Relaxed structures: P-4m2 AlInAs2(100) [zincblende (110)] on Fm-3m KI(110)

3 cells of AlInAs2(100) on 2 of KI(110), with [011] along [001]; the film is strained by −2.2% and −2.9% in the plane and +2.1% along its normal. The learned potential PET-MAD placed the film on the substrate, for up to three pairs of terminations. DFT then relaxed up to 6 Å on each side of the interface, with the rest of the substrate held and the rest of the film rigid, and the same atoms of each slab alone.

The interface (18 Al, 36 As, 16 I, 18 In and 16 K atoms), relaxed in r2SCAN+rVV10:
104
Lattice="0 7.0129 0 -9.9177 0 0 0 0 57.6" pbc="T T F"
I -7.434 0 6.903
I -2.475 0 6.903
K -7.438 3.503 7.015
K -2.479 3.503 7.015
K -9.914 0.001 9.324
K -4.955 0.001 9.324
I -4.959 3.508 9.366
I 0 3.508 9.366
I -7.438 0 11.842
I -2.479 0 11.842
K -7.438 3.506 11.842
K -2.479 3.506 11.842
K -4.959 0 14.322
K 0 0 14.322
I -4.959 3.506 14.322
I 0 3.506 14.322
I -7.438 0 16.801
I -2.479 0 16.801
K -7.438 3.506 16.801
K -2.479 3.506 16.801
K -4.959 0 19.28
K 0 0 19.28
I -4.959 3.506 19.28
I 0 3.506 19.28
I -7.435 6.995 21.609
K -7.432 3.472 21.701
I -2.5 0.035 21.786
K -2.503 3.518 21.924
K -5.076 6.335 24.003
K -9.795 0.614 24.093
I -9.736 4.202 24.089
I -5.452 2.789 24.511
As -2.489 3.928 26.971
As -8.996 1.57 27.055
As -5.747 6.329 27.066
In -6.447 1.783 27.312
In -9.88 3.945 27.364
In -3.266 6.249 27.674
Al -9.603 0.729 29.246
Al -3.046 3.121 29.219
As -8.806 5.442 29.211
Al -6.372 5.445 29.246
As -2.131 0.852 29.295
As -5.479 3.178 29.259
As -8.932 1.751 31.381
In -6.354 1.916 31.368
As -2.327 4.096 31.372
In -9.66 4.239 31.367
As -5.638 6.442 31.377
In -3.052 6.581 31.391
Al -9.665 0.735 33.487
As -2.175 0.805 33.487
As -5.481 3.143 33.487
Al -3.053 3.073 33.487
Al -6.359 5.41 33.487
As -8.787 5.48 33.487
As -8.938 1.77 35.599
In -6.36 1.908 35.6
As -2.326 4.107 35.599
In -9.666 4.246 35.6
As -5.632 6.445 35.599
In -3.054 6.583 35.6
Al -9.665 0.735 37.712
As -2.175 0.805 37.712
As -5.481 3.143 37.712
Al -3.053 3.073 37.712
Al -6.359 5.41 37.712
As -8.787 5.48 37.712
As -8.938 1.77 39.824
In -6.36 1.908 39.825
As -2.326 4.107 39.824
In -9.666 4.246 39.825
As -5.632 6.445 39.824
In -3.054 6.583 39.825
Al -9.665 0.735 41.937
As -2.175 0.805 41.937
As -5.481 3.143 41.937
Al -3.053 3.073 41.937
Al -6.359 5.41 41.937
As -8.787 5.48 41.937
As -8.938 1.77 44.049
In -6.36 1.908 44.049
As -2.326 4.107 44.049
In -9.666 4.246 44.049
As -5.632 6.445 44.049
In -3.054 6.583 44.049
Al -9.679 0.718 46.127
Al -3.067 3.056 46.127
Al -6.373 5.394 46.127
As -2.196 0.782 46.194
As -5.502 3.119 46.194
As -8.808 5.457 46.194
As -8.923 1.782 48.203
As -2.311 4.119 48.203
As -5.617 6.457 48.203
In -6.334 1.935 48.412
In -9.639 4.273 48.412
In -3.028 6.61 48.412
Al -9.904 0.4 49.93
Al -3.292 2.737 49.93
Al -6.598 5.075 49.93
As -2.265 0.68 50.708
As -5.571 3.018 50.708
As -8.877 5.356 50.708

The strained slab of P-4m2 AlInAs2(100) [zincblende (110)] alone (18 Al, 36 As and 18 In atoms), relaxed in r2SCAN+rVV10:
72
Lattice="0 7.0129 0 -9.9177 0 0 0 0 38.4" pbc="T T F"
As -9.08 1.566 7.324
As -2.468 3.903 7.324
As -5.775 6.241 7.324
In -6.617 1.546 7.987
In -0.005 3.884 7.987
In -3.311 6.221 7.987
Al -9.66 0.736 9.565
As -2.175 0.801 9.65
As -5.482 3.139 9.65
Al -3.048 3.072 9.565
Al -6.355 5.41 9.563
As -8.788 5.478 9.649
As -8.951 1.744 11.731
As -2.34 4.082 11.73
As -5.647 6.419 11.73
In -6.368 1.893 11.774
In -9.673 4.231 11.772
In -3.061 6.569 11.773
Al -9.667 0.739 13.856
As -2.178 0.809 13.856
As -5.483 3.147 13.856
Al -3.055 3.077 13.856
Al -6.361 5.414 13.856
As -8.789 5.485 13.856
As -8.94 1.774 15.968
In -6.362 1.912 15.969
As -2.328 4.112 15.968
In -9.668 4.25 15.969
As -5.634 6.449 15.968
In -3.056 6.588 15.969
Al -9.667 0.739 18.081
As -2.178 0.809 18.081
As -5.483 3.147 18.081
Al -3.055 3.077 18.081
Al -6.361 5.414 18.081
As -8.789 5.485 18.081
As -8.94 1.774 20.193
In -6.362 1.912 20.193
As -2.328 4.112 20.193
In -9.668 4.25 20.193
As -5.634 6.449 20.193
In -3.056 6.588 20.193
Al -9.667 0.739 22.306
As -2.178 0.809 22.306
As -5.483 3.147 22.306
Al -3.055 3.077 22.306
Al -6.361 5.414 22.306
As -8.789 5.485 22.306
As -8.94 1.774 24.418
In -6.362 1.912 24.418
As -2.328 4.112 24.418
In -9.668 4.25 24.418
As -5.634 6.449 24.418
In -3.056 6.588 24.418
Al -9.681 0.723 26.495
Al -3.069 3.06 26.495
Al -6.375 5.398 26.495
As -2.198 0.786 26.563
As -5.504 3.123 26.563
As -8.81 5.461 26.563
As -8.925 1.786 28.572
As -2.313 4.123 28.572
As -5.619 6.461 28.572
In -6.336 1.939 28.781
In -9.642 4.277 28.781
In -3.03 6.615 28.781
Al -9.906 0.404 30.299
Al -3.295 2.741 30.299
Al -6.6 5.079 30.299
As -2.268 0.685 31.076
As -5.573 3.022 31.076
As -8.879 5.36 31.076

The interface (18 Al, 36 As, 16 I, 18 In and 16 K atoms), relaxed in r2SCAN+rVV10:
104
Lattice="0 7.0129 0 -9.9177 0 0 0 0 57.6" pbc="T T F"
I -7.434 0 6.892
I -2.475 0 6.892
K -7.438 3.503 7.005
K -2.479 3.503 7.005
K -9.914 0.001 9.313
K -4.955 0.001 9.313
I -4.959 3.508 9.356
I 0 3.508 9.356
I -7.438 0 11.832
I -2.479 0 11.832
K -7.438 3.506 11.832
K -2.479 3.506 11.832
K -4.959 0 14.311
K 0 0 14.311
I -4.959 3.506 14.311
I 0 3.506 14.311
I -7.438 0 16.791
I -2.479 0 16.791
K -7.438 3.506 16.791
K -2.479 3.506 16.791
K -4.959 0 19.27
K 0 0 19.27
I -4.959 3.506 19.27
I 0 3.506 19.27
K -2.452 3.55 21.73
I -7.401 6.958 21.663
I -2.546 0.075 21.775
K -7.464 3.434 21.792
I -0.025 4.076 23.985
K -5.016 6.291 24.102
K -9.832 0.494 24.16
I -5.819 2.741 24.972
As -2.587 4.2 26.945
As -9.176 1.794 27.054
As -5.876 6.494 27.097
Al -6.756 1.738 27.413
Al -0.282 3.896 27.632
Al -3.59 6.221 27.829
In -9.909 0.716 29.309
In -3.362 3.104 29.252
In -6.661 5.376 29.324
As -5.935 2.897 29.405
As -9.246 5.225 29.433
As -2.587 0.625 29.496
As -9.098 1.918 31.49
Al -6.663 1.86 31.517
Al -0.069 4.187 31.536
As -2.505 4.258 31.466
Al -3.371 6.537 31.548
As -5.806 6.594 31.484
As -2.63 0.562 33.62
In -0.052 0.701 33.62
As -5.936 2.9 33.62
In -3.358 3.038 33.62
As -9.242 5.238 33.62
In -6.664 5.376 33.62
As -9.091 1.935 35.733
Al -6.663 1.865 35.733
Al -0.052 4.203 35.733
As -2.48 4.273 35.733
Al -3.357 6.54 35.733
As -5.785 6.611 35.733
As -2.63 0.562 37.845
In -0.052 0.701 37.845
As -5.936 2.9 37.845
In -3.358 3.038 37.845
As -9.242 5.238 37.845
In -6.664 5.376 37.845
As -9.091 1.935 39.958
Al -6.663 1.865 39.958
Al -0.052 4.203 39.958
As -2.48 4.273 39.958
Al -3.357 6.54 39.958
As -5.785 6.611 39.958
As -2.63 0.562 42.07
In -0.052 0.701 42.07
As -5.936 2.9 42.07
In -3.358 3.038 42.07
As -9.242 5.238 42.07
In -6.664 5.376 42.07
As -9.091 1.935 44.183
Al -6.663 1.865 44.183
Al -0.052 4.203 44.183
As -2.48 4.273 44.183
Al -3.357 6.54 44.183
As -5.785 6.611 44.183
As -2.643 0.533 46.309
In -0.058 0.682 46.266
As -5.948 2.871 46.309
In -3.363 3.02 46.266
As -9.254 5.208 46.309
In -6.669 5.357 46.266
As -9.091 1.928 48.388
As -2.479 4.266 48.388
As -5.785 6.603 48.388
Al -6.659 1.862 48.475
Al -0.047 4.199 48.475
Al -3.353 6.537 48.475
In -0.308 0.334 50.051
In -3.614 2.672 50.051
In -6.92 5.01 50.051
As -2.772 0.353 50.716
As -6.078 2.691 50.716
As -9.384 5.029 50.716

The strained slab of P-4m2 AlInAs2(100) [zincblende (110)] alone (18 Al, 36 As and 18 In atoms), relaxed in r2SCAN+rVV10:
72
Lattice="0 7.0129 0 -9.9177 0 0 0 0 38.4" pbc="T T F"
As -9.186 1.806 7.311
As -2.574 4.144 7.311
As -5.88 6.481 7.311
Al -6.905 1.525 8.099
Al -0.293 3.863 8.099
Al -3.6 6.201 8.099
In -0.031 0.729 9.611
In -3.337 3.067 9.61
In -6.643 5.404 9.611
As -2.617 0.578 9.822
As -5.922 2.915 9.822
As -9.228 5.253 9.823
As -9.119 1.906 11.829
As -2.507 4.244 11.829
As -5.813 6.581 11.829
Al -6.68 1.848 11.903
Al -0.068 4.186 11.903
Al -3.374 6.524 11.903
As -2.635 0.559 13.982
In -0.057 0.698 13.982
As -5.941 2.897 13.982
In -3.363 3.035 13.982
As -9.247 5.234 13.982
In -6.669 5.373 13.982
As -9.097 1.932 16.094
Al -6.668 1.862 16.095
Al -0.057 4.199 16.095
As -2.485 4.27 16.094
Al -3.363 6.537 16.095
As -5.791 6.607 16.094
As -2.635 0.559 18.207
In -0.057 0.698 18.207
As -5.941 2.897 18.207
In -3.363 3.035 18.207
As -9.247 5.234 18.207
In -6.669 5.373 18.207
As -9.097 1.932 20.319
Al -6.668 1.862 20.32
Al -0.057 4.199 20.32
As -2.485 4.27 20.319
Al -3.363 6.537 20.32
As -5.791 6.607 20.319
As -2.635 0.559 22.432
In -0.057 0.698 22.432
As -5.941 2.897 22.432
In -3.363 3.035 22.432
As -9.247 5.234 22.432
In -6.669 5.373 22.432
As -9.097 1.932 24.544
Al -6.668 1.862 24.544
Al -0.057 4.199 24.544
As -2.485 4.27 24.544
Al -3.363 6.537 24.544
As -5.791 6.607 24.544
In -0.063 0.679 26.627
In -3.369 3.017 26.627
In -6.674 5.354 26.627
As -2.648 0.53 26.671
As -5.954 2.867 26.671
As -9.259 5.205 26.671
As -9.096 1.925 28.75
As -2.484 4.263 28.75
As -5.79 6.6 28.75
Al -6.664 1.858 28.837
Al -0.052 4.196 28.837
Al -3.358 6.534 28.837
In -0.313 0.331 30.413
In -3.619 2.669 30.413
In -6.925 5.006 30.413
As -2.777 0.35 31.077
As -6.083 2.688 31.077
As -9.389 5.026 31.077
